Relaxed structures from a DFT study of an O vacancy near the interface of HfO2/SiO2 on Si(001)

They can include metastable forms and reference structures, such as a clean host or a free molecule. Learned potentials proposed many of the starting structures, and made any amorphous part.

A periodic cell (H4Hf33O129Si122, charge +2), relaxed in r2SCAN:
288
Lattice="10.8885 0 0 0 10.8885 0 1.0762 -0.3654 37.9438" pbc="T T T"
O 2.806 2.791 0.193
Si 4.009 3.889 0.246
O 8.274 8.173 0.229
Si 9.441 9.3 0.209
Si 1.983 7.073 0.323
Si 1.556 1.77 0.392
Si 4.068 9.44 0.394
Si 7.493 1.834 0.523
Si 7.176 7.001 0.451
Si 9.158 3.63 0.573
Si 0.213 8.177 1.537
Si 2.794 0.099 1.622
Si 5.648 2.813 1.647
Si 8.458 0.062 1.707
Si 3 5.504 1.719
Si 5.598 8.235 1.725
Si 8.278 5.423 1.794
Si 0.058 2.808 1.851
Si 4.229 1.433 2.97
Si 9.741 6.846 2.985
Si 1.48 9.582 2.988
Si 6.992 9.622 3.024
Si 1.517 4.209 3.054
Si 6.88 4.156 3.148
Si 4.295 6.863 3.117
Si 9.73 1.352 3.194
Si 5.586 0.082 4.392
Si 2.881 2.793 4.392
Si 2.861 8.249 4.403
Si 8.354 8.22 4.38
Si 0.204 0 4.504
Si 8.293 2.768 4.464
Si 0.163 5.541 4.451
Si 5.592 5.519 4.54
Si 1.544 1.434 5.798
Si 6.913 1.429 5.798
Si 4.192 4.146 5.813
Si 9.672 4.162 5.791
Si 1.504 6.909 5.792
Si 6.995 6.898 5.809
Si 4.226 9.614 5.771
Si 9.674 9.561 5.806
Si 8.297 0.065 7.141
Si 2.886 0.085 7.195
Si 5.562 2.794 7.182
Si 11.037 2.795 7.161
Si 2.843 5.534 7.162
Si 8.326 5.522 7.201
Si 11.028 8.227 7.199
Si 5.598 8.258 7.162
Si 9.642 1.436 8.501
Si 1.483 4.19 8.519
Si 6.926 4.154 8.53
Si 4.219 6.885 8.508
Si 1.493 9.61 8.535
Si 6.949 9.628 8.525
Si 4.22 1.458 8.574
Si 9.666 6.893 8.578
Si 5.618 0.102 9.92
Si 10.974 0.068 9.888
Si 8.275 2.777 9.905
Si 2.837 2.858 9.912
Si 5.563 5.522 9.9
Si 11.02 5.515 9.935
Si 2.875 8.251 9.898
Si 8.289 8.282 9.932
Si 1.42 1.481 11.179
Si 9.607 4.156 11.248
Si 6.896 6.915 11.24
Si 4.266 9.614 11.233
Si 6.952 1.435 11.343
Si 4.216 4.191 11.31
Si 1.5 6.904 11.26
Si 9.611 9.658 11.337
Si 2.871 0.169 12.455
Si 10.902 2.738 12.617
Si 8.254 5.561 12.596
Si 11.02 8.269 12.623
Si 5.582 2.814 12.694
Si 2.864 5.592 12.672
Si 5.596 8.263 12.685
Si 8.248 0.083 12.828
Si 1.436 4.131 13.812
Si 1.548 9.72 13.792
Si 4.199 1.388 13.966
Si 6.89 4.261 14.014
Si 9.643 6.899 13.951
Si 4.159 7.012 14.086
Si 9.57 1.485 14.21
Si 6.913 9.551 14.218
Si 2.571 2.599 15.152
Si 10.857 5.314 15.163
Si 3.182 8.869 15.249
Si 0.452 0.293 15.269
Si 5.01 10.489 15.298
Si 5.744 5.84 15.385
Si 8.461 3.268 15.464
Si 8.167 7.895 15.525
O 1.506 1.471 15.67
O 9.718 4.276 15.768
O 6.964 6.835 15.832
H 0.772 6.004 16.193
O 3.081 3.37 16.47
O 11.142 10.307 16.628
H 5.279 0.041 16.695
O 2.415 8.68 16.699
O 7.62 3.063 16.848
O 5.034 5.342 16.751
O 8.919 8.127 16.96
Si 1.268 9.449 17.592
O 0.953 3.944 17.933
Si 2.523 3.514 17.991
O 10.048 5.961 18.019
Si 9.8 7.551 18.221
Si 4.535 5.827 18.262
O 11.219 8.333 18.286
Si 7.757 3.18 18.479
O 2.054 10.41 18.613
O 2.79 2.102 18.709
O 9.328 3.496 18.733
Si 10.558 4.57 18.715
O 3.407 4.704 18.653
O 7.302 1.753 19.073
O 6.823 4.382 19.125
Si 2.174 0.859 19.549
O 8.994 7.763 19.617
O 0.655 1.321 19.886
O 6.745 10.12 19.934
Si 7.544 0.633 20.238
O 10.941 4.857 20.235
O 9.166 0.401 20.309
Si 6.631 4.861 20.711
O 3.039 0.554 20.859
Si 10.454 1.051 21.026
O 6.504 6.46 21.076
Hf 6.068 8.695 21.141
Si 9.25 7.952 21.212
O 5.333 4.06 21.297
O 7.978 4.409 21.461
O 3.317 5.68 21.61
O 10.379 8.959 21.565
O 7.141 1.209 21.673
O 4.246 8.135 21.812
O 10.161 2.421 21.908
Hf 9.955 4.451 21.865
O 9.457 6.542 22.028
O 7.855 8.421 21.993
O 2.93 3.077 22.135
Si 3.975 4.294 22.128
O 1.629 7.673 22.052
O 11.086 0.248 22.289
Si 3.077 7.114 22.3
O 5.552 10.136 22.503
Hf 3.228 0.992 22.795
Hf 0.778 9.188 23.071
O 11.46 4.837 23.153
Hf 7.658 6.459 23.179
O 2.683 9.892 23.225
Hf 6.655 0.741 23.526
O 4.998 1.876 23.553
O 1.668 1.775 23.717
O 3.949 4.526 23.792
O 6.562 4.887 23.79
O 9.001 4.76 23.937
O 5.954 7.456 23.88
Hf 10.521 1.477 23.953
O 8.496 1.859 23.998
O 3.402 7.132 23.975
Hf 4.542 9.073 24.018
Hf 1.957 3.78 24.185
O 11.533 7.773 24.596
Hf 10.498 5.986 24.73
O 8.732 7.308 24.699
O 10.746 10.532 24.699
Hf 5.129 5.84 24.941
O 6.239 10.04 24.88
O 3.744 0.326 25.012
Hf 7.606 3.509 24.969
O 11.08 3.033 25.234
O 6.656 1.578 25.524
O 1.446 5.429 25.487
Hf 4.623 2.134 25.703
O 2.804 2.969 25.895
O 5.678 3.941 25.899
O 3.784 8.722 25.935
Hf 2.236 7.268 25.963
O 6.732 6.231 26.299
O 8.66 9.699 26.445
O 3.837 5.97 26.463
O 9.837 5.952 26.589
Hf 8.342 7.518 26.716
Hf 6.881 10.576 26.73
O 1.509 0.728 26.827
O 1.342 9.065 26.817
Hf 3.076 10.417 26.827
Hf 10.576 10.36 26.754
O 8.059 3.697 26.872
O 9.973 1.397 26.987
Hf 0.995 2.666 27.137
O 4.748 0.82 27.321
O 6.562 8.758 27.542
Hf 6.558 4.853 27.847
O 2.019 6.867 28.036
O 10.031 7.904 27.974
O 7.318 1.064 28.172
O 10.434 3.864 28.182
Hf 8.926 2.435 28.341
O 2.287 3.746 28.302
O 4.956 3.603 28.414
Hf 3.433 5.426 28.453
O 8.068 6.123 28.509
Hf 9.997 5.814 28.717
O 5.275 6.332 28.825
O 2.83 9.665 28.808
O 10.674 10.291 28.839
Hf 0.893 8.466 28.928
Hf 5.642 1.814 29.175
O 0.967 1.824 29.328
O 7.344 3.411 29.371
Hf 5.811 8.274 29.36
O 5.443 10.436 29.64
O 3.77 1.462 29.882
O 11.111 6.907 30.087
Hf 2.399 2.93 30.178
O 9.319 1.835 30.251
O 2.95 5.082 30.352
O 7.423 8.171 30.352
Hf 3.627 10.313 30.471
Hf 10.939 0.449 30.551
O 9.571 4.628 30.722
O 0.994 9.329 30.845
O 4.441 8.426 30.867
O 5.893 2.458 31.221
Hf 7.966 3.207 31.351
O 1.981 0.834 31.59
O 1.096 3.664 31.633
Si 10.617 4.48 31.933
Si 7.751 8.376 31.917
O 3.542 3.354 32.049
O 7.109 4.886 32.061
Hf 11.203 7.84 32.085
O 2.429 7.19 32.239
O 9.212 7.815 32.189
O 9.925 0.049 32.258
O 7.5 9.921 32.309
Hf 2.554 5.162 32.416
Si 4.869 2.571 32.486
O 7.863 1.687 32.622
O 11.273 5.793 32.596
O 6.539 7.557 32.735
O 3.256 9.816 32.681
Si 8.454 0.218 32.898
O 4.293 1.107 32.914
O 4.755 5.915 32.923
Hf 4.098 7.933 32.913
Si 2.785 0.451 32.97
O 9.803 3.579 33.055
Si 6.404 5.906 33.058
O 5.462 3.305 33.829
O 11.232 8.693 33.898
O 1.956 0.759 34.298
O 2.454 5.183 34.401
O 8.298 0.054 34.536
O 7.207 5.809 34.489
Si 10.005 3.432 34.7
O 3.452 7.607 34.799
O 11.524 2.874 35.076
O 9.28 7.455 35.243
O 8.814 2.51 35.261
Si 5.126 2.785 35.34
O 9.66 4.901 35.284
Si 10.781 8.123 35.318
Si 1.969 1.943 35.407
O 3.504 2.521 35.352
Si 8.504 6.046 35.435
Si 2.466 6.45 35.392
Si 7.832 1.24 35.518
O 6.219 1.571 35.522
O 11.856 6.989 35.743
O 5.432 3.797 36.606
O 10.8 9.22 36.575
O 1.851 1.273 36.897
O 2.889 5.893 36.886
O 8.152 0.79 37.046
O 7.874 6.002 36.952
H 5.785 9.657 37.133
H 10.753 3.711 37.211
O 4.053 7.943 37.894

A periodic cell (H4Hf33O129Si122, charge +2), relaxed in r2SCAN:
288
Lattice="10.8885 0 0 0 10.8885 0 1.0762 -0.3654 37.9438" pbc="T T T"
O 2.858 2.719 0.128
O 8.323 8.1 0.192
Si 4.038 3.843 0.277
Si 9.467 9.255 0.262
Si 1.596 1.722 0.402
Si 2.01 7.035 0.367
Si 4.108 9.373 0.407
Si 7.52 1.786 0.549
Si 7.209 6.955 0.49
Si 9.19 3.568 0.59
Si 0.249 8.134 1.538
Si 2.831 0.04 1.603
Si 5.682 2.767 1.639
Si 8.488 0.01 1.707
Si 3.035 5.451 1.715
Si 5.638 8.181 1.735
Si 0.107 2.753 1.843
Si 8.317 5.371 1.791
Si 4.276 1.367 2.966
Si 9.791 6.783 2.993
Si 1.535 9.522 2.993
Si 7.037 9.562 3.04
Si 1.565 4.147 3.065
Si 6.932 4.09 3.15
Si 4.347 6.793 3.125
Si 9.787 1.287 3.189
Si 5.633 0.018 4.379
Si 2.935 2.728 4.371
Si 8.352 2.698 4.439
Si 0.22 5.481 4.439
Si 2.917 8.181 4.384
Si 8.409 8.157 4.364
Si 5.653 5.454 4.529
Si 0.262 10.828 4.49
Si 1.612 1.364 5.787
Si 6.982 1.355 5.782
Si 4.258 4.07 5.801
Si 9.736 4.085 5.775
Si 1.571 6.839 5.784
Si 7.063 6.827 5.802
Si 4.288 9.536 5.763
Si 9.739 9.489 5.794
Si 8.366 -0.009 7.112
Si 0.219 2.722 7.131
Si 5.637 2.719 7.149
Si 2.917 5.464 7.132
Si 5.666 8.183 7.136
Si 2.955 0.01 7.166
Si 8.398 5.445 7.169
Si 0.209 8.155 7.17
Si 4.311 1.37 8.543
Si 9.723 1.353 8.476
Si 1.569 4.11 8.491
Si 7.004 4.075 8.504
Si 4.295 6.805 8.493
Si 1.572 9.526 8.512
Si 7.029 9.543 8.503
Si 9.747 6.805 8.55
Si 11.059 -0.018 9.846
Si 5.695 0.007 9.882
Si 8.357 2.697 9.855
Si 2.94 2.776 9.856
Si 5.646 5.441 9.862
Si 11.117 5.441 9.891
Si 2.953 8.172 9.868
Si 8.371 8.189 9.887
Si 1.549 1.379 11.119
Si 9.712 4.067 11.192
Si 1.591 6.821 11.243
Si 6.981 6.825 11.215
Si 4.348 9.524 11.222
Si 7.039 1.342 11.291
Si 4.308 4.107 11.277
Si 9.711 9.546 11.29
Si 2.965 0.079 12.433
Si 11.052 2.657 12.503
Si 8.377 5.481 12.52
Si 5.665 2.706 12.634
Si 2.964 5.507 12.637
Si 11.117 8.185 12.603
Si 8.333 -0.036 12.735
Si 5.675 8.164 12.661
Si 1.536 4.046 13.777
Si 1.666 9.615 13.8
Si 7.036 4.13 13.921
Si 9.725 6.815 13.931
Si 4.291 1.307 13.954
Si 9.762 1.325 14.028
Si 4.239 6.909 14.105
Si 6.996 9.472 14.175
Si 2.655 2.514 15.107
Si 10.933 5.215 15.104
Si 0.577 0.203 15.235
Si 8.702 3.066 15.18
Si 5.924 5.731 15.227
Si 3.286 8.79 15.277
Si 5.107 10.403 15.274
Si 8.229 7.832 15.459
O 1.587 1.414 15.695
O 9.824 4.126 15.745
O 7.05 6.742 15.842
H 0.805 5.872 16.192
O 3.134 3.293 16.484
O 7.967 2.487 16.617
H 5.387 -0.05 16.677
O 5.318 5.054 16.662
O 11.217 10.286 16.652
O 2.521 8.68 16.764
O 8.939 8.108 16.928
Si 1.313 9.394 17.607
Si 2.538 3.371 17.973
O 1.064 4.015 18.028
O 10 5.927 18.036
Si 8.261 2.549 18.15
Si 5.039 4.853 18.168
Si 9.793 7.546 18.191
O 11.247 8.252 18.258
O 2.73 1.974 18.709
O 9.463 3.393 18.657
O 3.626 4.43 18.697
Si 10.621 4.609 18.732
O 1.993 10.309 18.76
O 7.254 1.777 19.072
O 6.232 5.032 19.164
Si 2.103 0.787 19.633
O 8.974 7.808 19.585
O 0.593 1.316 19.944
O 6.627 10.21 20.025
O 9.081 0.517 20.308
Si 7.455 0.678 20.349
O 10.87 4.862 20.273
Si 6.48 5.088 20.848
O 2.958 0.613 20.972
Si 10.373 1.128 21.084
O 7.913 4.453 21.126
Si 9.202 8.046 21.178
O 6.415 6.649 21.272
Hf 5.962 8.869 21.349
O 5.268 4.166 21.415
O 10.368 9.019 21.517
O 3.257 5.794 21.619
O 7.055 1.316 21.737
O 4.115 8.252 21.656
O 10.072 2.513 21.925
Hf 9.817 4.541 21.891
O 9.331 6.63 22.013
O 7.856 8.595 22.013
O 1.544 7.754 22.106
O 2.871 3.179 22.215
Si 3.887 4.421 22.207
Si 3.016 7.247 22.296
O 10.908 0.309 22.366
O 5.342 10.349 22.607
Hf 3.21 1.096 22.902
Hf 0.686 9.271 23.106
O 11.361 4.888 23.174
Hf 7.62 6.733 23.288
O 2.58 9.99 23.322
Hf 6.545 0.897 23.642
O 1.576 1.831 23.738
O 4.936 2.053 23.668
O 6.5 5.115 23.722
O 3.839 4.71 23.837
O 8.903 4.897 23.913
O 5.882 7.708 23.867
Hf 10.432 1.567 24.026
O 8.4 2.011 24.023
O 3.371 7.309 23.973
Hf 1.889 3.844 24.213
Hf 4.418 9.282 24.183
O 11.468 7.842 24.623
O 10.659 10.615 24.748
Hf 10.445 6.047 24.775
O 8.737 7.458 24.775
Hf 7.512 3.664 24.946
Hf 5.062 6.009 24.929
O 6.235 10.149 24.919
O 3.753 0.383 25.096
O 11.025 3.133 25.273
O 1.404 5.512 25.502
O 6.593 1.689 25.623
O 5.625 4.103 25.798
O 2.755 3.024 25.9
Hf 4.624 2.283 26.017
Hf 2.157 7.356 25.978
O 3.733 8.775 26.049
O 6.697 6.304 26.271
O 3.776 6.062 26.47
O 8.613 9.745 26.53
O 9.803 6.023 26.63
O 8.019 3.768 26.841
Hf 8.299 7.59 26.804
Hf 10.511 10.445 26.801
Hf 6.801 10.606 26.808
O 1.477 0.798 26.859
O 1.26 9.125 26.86
Hf 3.013 10.466 26.931
O 9.941 1.487 26.992
Hf 0.961 2.732 27.181
O 4.785 0.666 27.406
O 6.509 8.764 27.592
Hf 6.495 4.856 27.797
O 5.053 3.243 28.028
O 1.926 6.949 28.051
O 9.93 7.939 28.087
O 7.363 1.052 28.226
O 10.408 3.935 28.203
O 2.329 3.783 28.307
Hf 8.884 2.508 28.365
Hf 3.282 5.551 28.469
O 7.979 6.142 28.503
Hf 9.919 5.856 28.796
O 5.204 6.251 28.818
O 2.755 9.713 28.878
O 10.613 10.36 28.871
Hf 11.685 8.53 28.999
Hf 5.677 1.72 29.252
O 0.944 1.888 29.326
O 7.282 3.462 29.369
Hf 5.77 8.22 29.406
O 5.461 10.429 29.726
O 3.754 1.475 29.872
O 11.096 6.918 30.115
Hf 2.388 2.951 30.209
O 9.3 1.919 30.254
O 2.969 5.081 30.363
O 7.369 8.111 30.396
Hf 3.625 10.331 30.526
Hf 10.905 0.511 30.593
O 9.525 4.693 30.73
O 4.381 8.406 30.853
O 0.88 9.367 30.894
O 5.833 2.534 31.218
Hf 7.918 3.264 31.385
O 1.957 0.86 31.587
O 1.052 3.704 31.608
Si 10.573 4.507 31.945
Si 7.709 8.379 31.958
O 3.483 3.355 32.087
O 7.069 4.94 32.069
O 9.174 7.823 32.211
Hf 11.165 7.863 32.165
O 9.876 0.12 32.264
O 2.393 7.202 32.256
O 7.474 9.941 32.27
Si 4.832 2.594 32.516
Hf 2.512 5.178 32.463
O 7.782 1.7 32.576
O 11.235 5.806 32.625
O 3.217 9.827 32.665
O 6.49 7.591 32.788
Si 8.394 0.248 32.899
O 4.278 1.096 32.859
O 4.719 5.932 32.941
Si 2.758 0.469 32.98
O 9.754 3.582 33.035
Hf 4.055 7.936 32.974
Si 6.369 5.929 33.108
O 5.443 3.309 33.843
O 11.189 8.721 33.94
O 1.935 0.762 34.299
O 2.435 5.19 34.414
O 8.235 0.064 34.517
O 7.181 5.815 34.513
Si 9.978 3.425 34.706
O 3.406 7.603 34.812
O 11.503 2.865 35.039
O 8.776 2.499 35.22
O 9.251 7.454 35.239
O 3.482 2.53 35.31
O 9.638 4.9 35.257
Si 1.953 1.944 35.429
Si 5.108 2.791 35.376
Si 2.431 6.438 35.445
Si 10.744 8.129 35.371
Si 7.802 1.234 35.547
O 6.19 1.562 35.518
Si 8.485 6.042 35.474
O 11.814 6.967 35.721
O 5.433 3.8 36.615
O 10.803 9.211 36.608
O 1.859 1.26 36.895
O 2.862 5.874 36.905
O 8.167 0.775 37.042
O 7.874 5.968 36.975
H 5.837 9.582 37.144
H 10.75 3.626 37.203
O 4.102 7.872 37.872

A periodic cell (H4Hf33O129Si122, charge +2), relaxed in r2SCAN:
288
Lattice="10.8885 0 0 0 10.8885 0 1.0762 -0.3654 37.9438" pbc="T T T"
O 2.854 2.738 0.181
Si 4.038 3.857 0.249
O 8.327 8.116 0.233
Si 9.47 9.268 0.223
Si 2.015 7.038 0.323
Si 1.59 1.734 0.384
Si 4.119 9.388 0.382
Si 7.522 1.797 0.517
Si 7.208 6.964 0.461
Si 9.199 3.581 0.565
Si 0.255 8.141 1.531
Si 2.837 0.049 1.597
Si 5.686 2.776 1.639
Si 8.488 0.022 1.7
Si 3.032 5.461 1.712
Si 5.641 8.193 1.73
Si 0.099 2.762 1.847
Si 8.322 5.375 1.781
Si 4.28 1.374 2.949
Si 1.568 4.151 3.046
Si 9.795 6.788 2.968
Si 1.538 9.528 2.974
Si 7.044 9.568 3.021
Si 6.936 4.099 3.137
Si 4.347 6.803 3.107
Si 9.783 1.292 3.18
Si 5.637 0.023 4.376
Si 2.937 2.729 4.372
Si 8.351 2.705 4.445
Si 0.216 5.48 4.435
Si 2.916 8.188 4.386
Si 8.412 8.157 4.362
Si 5.649 5.457 4.524
Si 0.261 10.827 4.485
Si 1.61 1.361 5.775
Si 6.983 1.355 5.775
Si 4.261 4.07 5.79
Si 9.739 4.086 5.768
Si 1.573 6.835 5.77
Si 7.063 6.824 5.788
Si 4.292 9.539 5.751
Si 9.743 9.487 5.783
Si 8.367 -0.014 7.115
Si 0.219 2.717 7.135
Si 2.919 5.459 7.135
Si 5.667 8.179 7.137
Si 2.954 0.007 7.168
Si 5.634 2.714 7.152
Si 8.395 5.441 7.171
Si 0.209 8.148 7.171
Si 9.722 1.346 8.471
Si 4.31 1.362 8.538
Si 1.573 4.099 8.483
Si 7.001 4.07 8.496
Si 4.3 6.799 8.486
Si 9.747 6.798 8.542
Si 1.575 9.516 8.502
Si 7.03 9.535 8.495
Si 11.058 -0.034 9.849
Si 5.694 -0.006 9.889
Si 8.349 2.687 9.862
Si 2.94 2.766 9.865
Si 5.648 5.433 9.874
Si 11.119 5.428 9.889
Si 2.957 8.166 9.874
Si 8.369 8.177 9.892
Si 1.549 1.359 11.109
Si 9.709 4.061 11.177
Si 1.598 6.805 11.23
Si 6.985 6.817 11.218
Si 4.358 9.502 11.226
Si 7.033 1.328 11.289
Si 4.31 4.091 11.279
Si 9.708 9.53 11.287
Si 2.971 0.068 12.445
Si 11.028 2.624 12.494
Si 8.384 5.469 12.536
Si 2.967 5.497 12.644
Si 11.119 8.159 12.6
Si 8.328 -0.053 12.74
Si 5.675 2.702 12.651
Si 5.673 8.136 12.689
Si 1.511 4.028 13.718
Si 1.675 9.578 13.776
Si 7.061 4.118 13.913
Si 9.743 6.798 13.939
Si 4.288 1.304 13.96
Si 9.745 1.308 14.021
Si 4.258 6.86 14.13
Si 6.997 9.458 14.179
Si 2.615 2.523 15.095
Si 10.939 5.168 15.114
Si 0.56 0.157 15.22
Si 8.659 3.005 15.254
Si 5.929 5.652 15.317
Si 3.284 8.752 15.281
Si 5.103 10.394 15.283
Si 8.248 7.82 15.489
O 1.573 1.373 15.6
O 9.83 4.077 15.689
O 7.068 6.731 15.757
H 0.859 5.794 16.179
O 3.022 3.364 16.404
O 7.878 2.438 16.558
O 11.219 10.225 16.607
H 5.396 -0.063 16.677
O 5.405 4.994 16.687
O 2.499 8.64 16.731
O 8.93 8.078 16.949
Si 1.291 9.338 17.604
Si 2.648 3.351 17.991
O 10.054 5.892 17.955
Si 7.665 2.94 18.118
O 1.123 3.983 18.136
Si 5.585 4.344 18.172
Si 9.792 7.471 18.212
O 11.23 8.209 18.242
O 2.664 1.831 18.506
O 9.188 3.502 18.501
O 4.017 4.013 18.618
Si 10.513 4.487 18.671
O 1.961 10.229 18.758
O 7.254 1.662 19.01
O 6.088 5.448 19.251
Si 2.069 0.759 19.553
O 8.985 7.716 19.612
O 0.576 1.302 19.898
O 6.635 10.145 19.969
Si 7.474 0.636 20.248
O 10.72 4.783 20.225
O 9.087 0.389 20.324
Si 6.411 5.2 20.827
O 2.951 0.618 20.884
Si 10.354 1.083 21.033
O 7.842 4.544 21.145
Si 9.198 8.018 21.206
Hf 5.992 8.858 21.311
O 5.283 4.19 21.44
O 6.381 6.702 21.455
O 10.38 8.988 21.498
O 3.255 5.79 21.646
O 7.076 1.251 21.674
O 10.028 2.465 21.887
Hf 9.733 4.502 21.858
O 4.143 8.269 21.856
O 7.861 8.612 22.025
O 9.331 6.625 22.078
O 1.545 7.73 22.122
O 2.856 3.175 22.17
Si 3.888 4.403 22.195
O 10.951 0.298 22.321
Si 3.01 7.22 22.349
O 5.375 10.325 22.576
Hf 3.158 1.071 22.807
O 11.306 4.864 23.146
Hf 0.676 9.261 23.089
Hf 7.58 6.679 23.316
O 2.559 9.99 23.271
Hf 6.573 0.882 23.559
O 4.907 2.007 23.6
O 1.568 1.837 23.703
O 3.832 4.646 23.847
O 6.471 5.055 23.806
O 8.865 4.896 23.944
Hf 10.419 1.562 23.952
O 8.399 2.019 24.006
O 3.34 7.247 24.026
O 5.875 7.657 24.006
Hf 4.422 9.227 24.114
Hf 1.843 3.854 24.17
O 11.456 7.858 24.632
Hf 10.426 6.066 24.732
O 10.632 10.625 24.723
O 8.718 7.481 24.779
O 6.204 10.172 24.894
O 3.703 0.372 25.037
Hf 7.5 3.645 25.001
Hf 5.038 5.966 24.971
O 10.995 3.103 25.246
O 1.373 5.51 25.469
O 6.58 1.698 25.559
Hf 4.544 2.236 25.733
O 2.71 3.033 25.888
O 5.584 4.048 25.912
Hf 2.147 7.348 25.991
O 3.708 8.802 26.015
O 6.689 6.302 26.315
O 3.754 6.058 26.494
O 8.593 9.792 26.514
O 9.779 6.021 26.604
Hf 6.807 -0.228 26.758
O 1.444 0.802 26.841
Hf 8.286 7.613 26.776
Hf 10.511 10.446 26.773
O 7.987 3.782 26.898
O 1.267 9.142 26.853
Hf 3.008 10.501 26.887
O 9.914 1.48 27.018
Hf 0.924 2.741 27.14
O 4.682 0.9 27.346
O 6.493 8.827 27.553
Hf 6.496 4.936 27.876
O 9.96 7.965 28.017
O 1.929 6.925 28.056
O 7.259 1.145 28.193
O 10.378 3.934 28.198
O 2.231 3.809 28.307
Hf 8.863 2.516 28.363
O 4.895 3.666 28.421
Hf 3.359 5.496 28.469
O 8.009 6.189 28.541
Hf 9.941 5.876 28.736
O 5.208 6.398 28.839
O 2.76 9.735 28.845
O 10.611 10.355 28.861
Hf 0.823 8.534 28.957
Hf 5.587 1.892 29.189
O 0.914 1.887 29.344
O 7.283 3.486 29.395
Hf 5.759 8.336 29.377
O 5.392 10.486 29.646
O 3.72 1.518 29.897
O 11.056 6.959 30.11
Hf 2.35 2.985 30.182
O 9.263 1.897 30.266
O 2.899 5.133 30.367
O 7.371 8.213 30.365
Hf 3.588 10.37 30.499
Hf 10.888 0.509 30.567
O 9.523 4.676 30.743
O 4.393 8.478 30.883
O 0.924 9.381 30.87
O 5.847 2.505 31.232
Hf 7.918 3.255 31.373
O 1.935 0.874 31.602
O 1.052 3.708 31.643
Si 10.571 4.519 31.949
Si 7.7 8.424 31.93
O 3.498 3.399 32.059
O 7.068 4.937 32.075
Hf 11.153 7.881 32.103
O 9.162 7.869 32.21
O 9.875 0.102 32.266
O 2.384 7.23 32.253
O 7.445 9.973 32.301
Hf 2.506 5.202 32.428
Si 4.822 2.611 32.496
O 7.809 1.732 32.642
O 11.225 5.832 32.616
O 3.208 9.853 32.696
O 6.494 7.606 32.756
Si 8.402 0.262 32.9
O 4.247 1.142 32.908
O 4.716 5.957 32.938
Hf 4.051 7.97 32.931
Si 2.739 0.488 32.98
O 9.769 3.603 33.068
Si 6.365 5.954 33.076
O 5.432 3.329 33.837
O 11.204 8.718 33.92
O 1.919 0.787 34.311
O 2.421 5.199 34.407
O 8.262 0.07 34.533
O 7.175 5.847 34.502
Si 9.98 3.448 34.712
O 3.413 7.627 34.815
O 11.501 2.895 35.088
O 8.796 2.519 35.277
Si 5.107 2.801 35.347
O 9.632 4.916 35.292
O 9.256 7.471 35.259
Si 10.759 8.133 35.334
Si 1.948 1.967 35.421
O 3.483 2.545 35.358
Si 8.479 6.063 35.445
Si 2.438 6.459 35.405
Si 7.81 1.249 35.527
O 6.197 1.583 35.528
O 11.827 6.992 35.757
O 5.432 3.806 36.611
O 10.797 9.226 36.591
O 1.852 1.276 36.902
O 2.874 5.878 36.883
O 8.144 0.773 37.043
O 7.86 5.996 36.963
H 5.845 9.594 37.12
H 10.794 3.666 37.205
O 4.111 7.883 37.886
